Relaxed structures from a DFT study of S substituting for Si at the (114)[1-10] symmetric tilt grain boundary in C11b MoSi2

They can include metastable forms and reference structures, such as a clean host or a free molecule. Learned potentials proposed many of the starting structures, and made any amorphous part.

A slab (48 Mo and 96 Si atoms, net moment 0.6 μB), relaxed in r2SCAN with the first 24 atoms held:
144
Lattice="6.792 -5.9819 0 6.792 5.9819 0 0 0 35.92" pbc="T T F"
Si 2.052 0.13 16.226
Si 6.58 0.13 16.226
Si 11.108 0.13 16.226
Si 6.548 -2.53 16.537
Si 4.284 3.452 16.537
Si 8.812 3.452 16.537
Mo 6.553 -5.111 17.121
Mo 4.289 0.871 17.121
Mo 8.817 0.871 17.121
Si 4.532 -1.551 17.494
Si 9.06 -1.551 17.494
Si 6.796 4.431 17.494
Si 7.612 -3.339 18.455
Si 5.348 2.643 18.455
Si 9.876 2.643 18.455
Mo 2.321 -0.945 18.718
Mo 6.849 -0.945 18.718
Mo 11.377 -0.945 18.718
Si 2.659 1.523 19.21
Si 7.187 1.523 19.21
Si 11.715 1.523 19.21
Si 4.719 -1.729 19.872
Si 9.247 -1.729 19.872
Si 6.983 4.253 19.872
Si 6.231 3.12 6.535
Si 5.345 -2.486 6.839
Si 7.781 -2.49 6.849
Mo 2.007 0.93 6.926
Mo 11.121 0.975 6.918
Mo 6.567 0.728 6.965
Si 2.058 -1.614 7.277
Si 11.076 -1.538 7.262
Si 4.28 1.754 7.645
Si 8.836 1.813 7.575
Si 6.566 -4.421 7.781
Mo 4.298 -0.726 8.293
Mo 8.865 -0.725 8.271
Mo 6.577 5.1 8.281
Si 4.201 -3.365 8.775
Si 8.941 -3.365 8.767
Si 6.628 2.526 8.82
Si 2.042 0.049 9.237
Si 11.123 0.065 9.23
Si 6.578 0.009 9.262
Mo 6.578 -2.517 9.647
Mo 4.321 3.486 9.725
Mo 8.833 3.483 9.738
Si 6.579 -5.072 10.232
Si 4.32 0.936 10.21
Si 8.843 0.934 10.207
Si 4.327 -1.636 10.682
Si 8.838 -1.637 10.671
Si 6.576 4.331 10.706
Mo 2.046 1.777 11.217
Mo 6.579 1.76 11.233
Mo 11.112 1.778 11.22
Si 2.055 -0.786 11.712
Si 6.582 -0.794 11.706
Si 11.102 -0.784 11.707
Si 6.58 -3.356 12.152
Si 4.314 2.622 12.183
Si 8.846 2.621 12.189
Mo 4.316 0.062 12.682
Mo 8.842 0.061 12.678
Mo 13.371 0.063 12.684
Si 4.316 -2.51 13.208
Si 8.841 -2.51 13.205
Si 6.578 3.472 13.217
Si 2.053 0.906 13.676
Si 6.579 0.902 13.685
Si 11.104 0.906 13.677
Mo 2.054 -1.634 14.181
Mo 6.582 -1.636 14.172
Mo 11.109 -1.634 14.179
Si 6.581 -4.225 14.675
Si 4.316 1.755 14.679
Si 8.846 1.754 14.68
Si 4.312 -0.775 15.114
Si 8.839 -0.775 15.113
Si 6.575 5.21 15.116
Mo 4.327 -3.341 15.625
Mo 8.854 -3.341 15.623
Mo 6.59 2.639 15.628
Mo 7.046 -5.2 20.28
Mo 4.782 0.784 20.281
Mo 9.31 0.784 20.281
Si 6.971 -2.633 20.779
Si 4.709 3.349 20.784
Si 9.235 3.349 20.784
Si 2.488 -0.049 21.237
Si 7.016 -0.045 21.238
Si 11.544 -0.048 21.237
Mo 4.739 -3.475 21.728
Mo 9.267 -3.476 21.728
Mo 7.003 2.51 21.735
Si 4.745 -0.903 22.273
Si 9.272 -0.902 22.273
Si 7.009 5.081 22.281
Si 7.003 -4.335 22.709
Si 4.739 1.649 22.714
Si 9.268 1.65 22.716
Mo 2.485 -1.772 23.215
Mo 7.014 -1.77 23.205
Mo 11.543 -1.772 23.213
Si 2.479 0.786 23.736
Si 7.009 0.794 23.747
Si 11.537 0.786 23.736
Si 4.743 -2.628 24.2
Si 9.277 -2.628 24.198
Si 7.012 3.36 24.214
Mo 0.219 -0.058 24.694
Mo 4.745 -0.063 24.684
Mo 9.276 -0.064 24.684
Si 7.008 -3.498 25.188
Si 4.75 2.512 25.234
Si 9.274 2.512 25.241
Si 2.477 -0.902 25.721
Si 7.01 -0.9 25.695
Si 11.543 -0.907 25.715
Mo 2.489 1.636 26.174
Mo 11.529 1.634 26.176
Mo 7.012 1.663 26.2
Si 4.761 -1.781 26.683
Si 9.263 -1.783 26.683
Si 7.011 4.235 26.719
Si 4.714 0.76 27.113
Si 9.294 0.76 27.119
Si 7.02 -5.158 27.203
Mo 7.009 -2.628 27.573
Mo 4.745 3.339 27.655
Mo 9.284 3.334 27.668
Si 7.012 -0.068 28.236
Si 11.56 -0.084 28.256
Si 2.463 -0.043 28.301
Si 9.257 -3.462 28.63
Si 4.738 -3.448 28.631
Si 7.019 2.662 28.739
Mo 4.795 -0.941 29.049
Mo 9.224 -0.954 29.054
Mo 7.014 5.151 29.055
Si 4.994 1.436 29.424
Si 9.073 1.43 29.439
Si 6.814 -4.286 29.651
Si 7.009 -1.888 30.081

A slab (48 Mo, 1 S and 95 Si atoms, net moment 0.8 μB), relaxed in r2SCAN with the first 24 atoms held:
144
Lattice="6.792 -5.9819 0 6.792 5.9819 0 0 0 35.92" pbc="T T F"
Si 2.052 0.13 16.226
Si 6.58 0.13 16.226
Si 11.108 0.13 16.226
Si 6.548 -2.53 16.537
Si 4.284 3.452 16.537
Si 8.812 3.452 16.537
Mo 6.553 -5.111 17.121
Mo 4.289 0.871 17.121
Mo 8.817 0.871 17.121
Si 4.532 -1.551 17.494
Si 9.06 -1.551 17.494
Si 6.796 4.431 17.494
Si 7.612 -3.339 18.455
Si 5.348 2.643 18.455
Si 9.876 2.643 18.455
Mo 2.321 -0.945 18.718
Mo 6.849 -0.945 18.718
Mo 11.377 -0.945 18.718
Si 2.659 1.523 19.21
Si 7.187 1.523 19.21
Si 11.715 1.523 19.21
Si 4.719 -1.729 19.872
Si 9.247 -1.729 19.872
Si 6.983 4.253 19.872
Si 4.022 -2.664 6.495
Si 8.55 -2.664 6.495
Si 6.284 3.318 6.495
Mo 2.046 0.941 6.883
Mo 6.574 0.942 6.883
Mo 11.102 0.941 6.883
Si 1.989 -1.564 7.262
Si 6.517 -1.564 7.261
Si 11.045 -1.564 7.262
Si 6.567 -4.23 7.659
Si 4.303 1.752 7.66
Si 8.831 1.752 7.659
Mo 4.311 -0.801 8.266
Mo 8.839 -0.801 8.266
Mo 6.575 5.181 8.266
Si 4.335 -3.384 8.798
Si 8.863 -3.384 8.798
Si 6.599 2.598 8.798
Si 2.05 0.057 9.235
Si 6.578 0.057 9.235
Si 11.106 0.057 9.235
Mo 6.578 -2.504 9.714
Mo 4.315 3.478 9.714
Mo 8.842 3.478 9.714
Si 6.58 -5.054 10.209
Si 4.316 0.927 10.209
Si 8.844 0.928 10.209
Si 4.318 -1.641 10.687
Si 8.846 -1.641 10.687
Si 6.582 4.341 10.687
Mo 2.05 1.774 11.224
Mo 6.578 1.774 11.224
Mo 11.106 1.774 11.224
Si 2.053 -0.785 11.706
Si 6.581 -0.785 11.706
Si 11.108 -0.785 11.706
Si 6.58 -3.359 12.182
Si 4.316 2.623 12.182
Si 8.844 2.623 12.182
Mo 4.315 0.063 12.678
Mo 8.843 0.063 12.678
Mo 13.371 0.063 12.678
Si 4.314 -2.508 13.21
Si 8.842 -2.508 13.21
Si 6.578 3.474 13.21
Si 2.051 0.905 13.679
Si 6.579 0.905 13.679
Si 11.107 0.905 13.679
Mo 2.054 -1.634 14.178
Mo 6.582 -1.634 14.178
Mo 11.11 -1.634 14.178
Si 6.581 -4.227 14.678
Si 4.317 1.755 14.678
Si 8.845 1.755 14.678
Si 4.311 -0.773 15.113
Si 8.839 -0.773 15.113
Si 6.575 5.209 15.113
Mo 4.327 -3.341 15.625
Mo 8.855 -3.341 15.626
Mo 6.591 2.641 15.626
Mo 7.044 -5.199 20.282
Mo 4.782 0.784 20.282
Mo 9.309 0.782 20.283
Si 6.97 -2.632 20.782
Si 4.708 3.35 20.785
Si 9.233 3.346 20.775
Si 2.487 -0.048 21.232
Si 7.015 -0.044 21.24
Si 11.543 -0.048 21.238
Mo 4.736 -3.475 21.73
Mo 9.266 -3.474 21.729
Mo 7.002 2.51 21.737
Si 4.746 -0.902 22.272
Si 9.271 -0.904 22.275
Si 7.005 5.084 22.282
Si 7 -4.332 22.717
Si 9.266 1.647 22.712
Si 4.739 1.65 22.716
Mo 2.484 -1.776 23.201
Mo 7.013 -1.769 23.208
Mo 11.539 -1.77 23.218
Si 2.478 0.792 23.728
Si 7.008 0.79 23.749
Si 11.536 0.785 23.74
Si 4.751 -2.63 24.199
Si 9.269 -2.63 24.193
Si 7.003 3.353 24.209
Mo 0.215 -0.056 24.695
Mo 4.752 -0.055 24.685
Mo 9.27 -0.065 24.693
Si 7.008 -3.474 25.237
Si 4.739 2.518 25.248
Si 9.275 2.49 25.218
Si 2.472 -0.95 25.617
Si 6.997 -0.907 25.721
Si 11.547 -0.893 25.729
Mo 2.483 1.634 26.169
Mo 11.54 1.641 26.182
Mo 7.002 1.655 26.218
Si 4.764 -1.766 26.686
Si 9.283 -1.788 26.651
Si 6.989 4.242 26.705
Si 4.699 0.772 27.133
Si 9.257 0.751 27.143
Si 6.994 -5.129 27.246
Mo 7.025 -2.6 27.622
Mo 9.306 3.313 27.598
Mo 4.708 3.337 27.679
Si 2.487 -0.176 27.967
Si 11.583 -0.102 28.249
Si 7.02 -0.149 28.252
Si 4.832 -3.391 28.644
Si 9.224 -3.441 28.637
Si 7.151 2.737 28.7
Mo 9.291 -0.926 29.012
Mo 4.642 -0.836 29.037
Mo 7.151 5.17 29.035
Si 9.619 1.437 29.447
Si 5.337 1.47 29.384
S 2.369 0.388 30.105

A slab (48 Mo and 96 Si atoms, net moment 0.7 μB), relaxed in r2SCAN with the first 24 atoms held:
144
Lattice="6.792 -5.9819 0 6.792 5.9819 0 0 0 35.92" pbc="T T F"
Si 2.052 0.13 16.226
Si 6.58 0.13 16.226
Si 11.108 0.13 16.226
Si 6.548 -2.53 16.537
Si 4.284 3.452 16.537
Si 8.812 3.452 16.537
Mo 6.553 -5.111 17.121
Mo 4.289 0.871 17.121
Mo 8.817 0.871 17.121
Si 4.532 -1.551 17.494
Si 9.06 -1.551 17.494
Si 6.796 4.431 17.494
Si 7.612 -3.339 18.455
Si 5.348 2.643 18.455
Si 9.876 2.643 18.455
Mo 2.321 -0.945 18.718
Mo 6.849 -0.945 18.718
Mo 11.377 -0.945 18.718
Si 2.659 1.523 19.21
Si 7.187 1.523 19.21
Si 11.715 1.523 19.21
Si 4.719 -1.729 19.872
Si 9.247 -1.729 19.872
Si 6.983 4.253 19.872
Si 4.021 -2.664 6.495
Si 8.549 -2.664 6.495
Si 6.285 3.318 6.495
Mo 2.046 0.942 6.883
Mo 6.574 0.942 6.883
Mo 11.102 0.941 6.883
Si 1.989 -1.564 7.262
Si 6.517 -1.564 7.262
Si 11.045 -1.564 7.262
Si 6.567 -4.23 7.659
Si 4.303 1.752 7.66
Si 8.831 1.752 7.66
Mo 4.311 -0.801 8.267
Mo 8.839 -0.801 8.267
Mo 6.575 5.181 8.267
Si 4.335 -3.384 8.798
Si 8.863 -3.384 8.798
Si 6.599 2.598 8.798
Si 2.05 0.057 9.235
Si 6.578 0.057 9.235
Si 11.106 0.057 9.235
Mo 6.578 -2.504 9.715
Mo 4.314 3.478 9.715
Mo 8.842 3.478 9.715
Si 6.58 -5.054 10.209
Si 4.316 0.928 10.209
Si 8.844 0.928 10.209
Si 4.318 -1.641 10.687
Si 8.846 -1.641 10.687
Si 6.582 4.341 10.687
Mo 2.05 1.774 11.224
Mo 6.578 1.774 11.224
Mo 11.106 1.774 11.224
Si 2.053 -0.785 11.707
Si 6.58 -0.785 11.707
Si 11.108 -0.785 11.707
Si 6.58 -3.359 12.182
Si 4.316 2.623 12.182
Si 8.844 2.623 12.182
Mo 4.315 0.063 12.678
Mo 8.843 0.063 12.678
Mo 13.371 0.063 12.678
Si 4.314 -2.508 13.21
Si 8.842 -2.508 13.21
Si 6.578 3.474 13.21
Si 2.051 0.905 13.679
Si 6.579 0.905 13.679
Si 11.107 0.905 13.679
Mo 2.054 -1.634 14.179
Mo 6.582 -1.634 14.179
Mo 11.11 -1.634 14.179
Si 6.581 -4.227 14.678
Si 4.317 1.755 14.678
Si 8.845 1.755 14.678
Si 4.311 -0.773 15.113
Si 8.839 -0.773 15.113
Si 6.575 5.209 15.113
Mo 4.327 -3.341 15.626
Mo 8.855 -3.341 15.626
Mo 6.591 2.641 15.626
Mo 7.045 -5.199 20.284
Mo 4.781 0.783 20.284
Mo 9.309 0.783 20.283
Si 6.971 -2.633 20.782
Si 4.707 3.349 20.782
Si 9.235 3.349 20.782
Si 2.487 -0.047 21.236
Si 7.015 -0.047 21.236
Si 11.543 -0.047 21.236
Mo 4.738 -3.474 21.734
Mo 9.265 -3.474 21.734
Mo 7.002 2.508 21.734
Si 4.743 -0.903 22.273
Si 9.271 -0.903 22.273
Si 7.007 5.079 22.273
Si 7.002 -4.333 22.713
Si 4.738 1.649 22.713
Si 9.266 1.649 22.713
Mo 2.484 -1.77 23.214
Mo 7.012 -1.77 23.214
Mo 11.54 -1.77 23.214
Si 2.479 0.789 23.738
Si 7.007 0.789 23.738
Si 11.535 0.789 23.738
Si 4.743 -2.626 24.2
Si 9.271 -2.626 24.2
Si 7.007 3.356 24.2
Mo 0.218 -0.058 24.688
Mo 4.746 -0.058 24.689
Mo 9.274 -0.058 24.688
Si 7.005 -3.471 25.228
Si 4.742 2.511 25.229
Si 9.27 2.51 25.229
Si 2.477 -0.902 25.709
Si 7.007 -0.901 25.709
Si 11.533 -0.901 25.711
Mo 2.48 1.648 26.193
Mo 7.008 1.648 26.193
Mo 11.536 1.648 26.193
Si 4.745 -1.773 26.679
Si 9.273 -1.773 26.68
Si 7.009 4.209 26.68
Si 6.985 -5.214 27.121
Si 4.721 0.768 27.121
Si 9.249 0.767 27.121
Mo 7.011 -2.632 27.637
Mo 4.75 3.349 27.638
Mo 9.278 3.348 27.637
Si 2.49 -0.083 28.254
Si 7.018 -0.081 28.262
Si 11.547 -0.082 28.263
Si 9.336 -3.392 28.649
Si 4.809 -3.393 28.652
Si 7.074 2.591 28.65
Mo 4.743 -0.888 29.029
Mo 9.27 -0.887 29.03
Mo 7.012 5.097 29.031
Si 7.306 -4.489 29.42
Si 5.055 1.489 29.419
Si 9.577 1.488 29.421
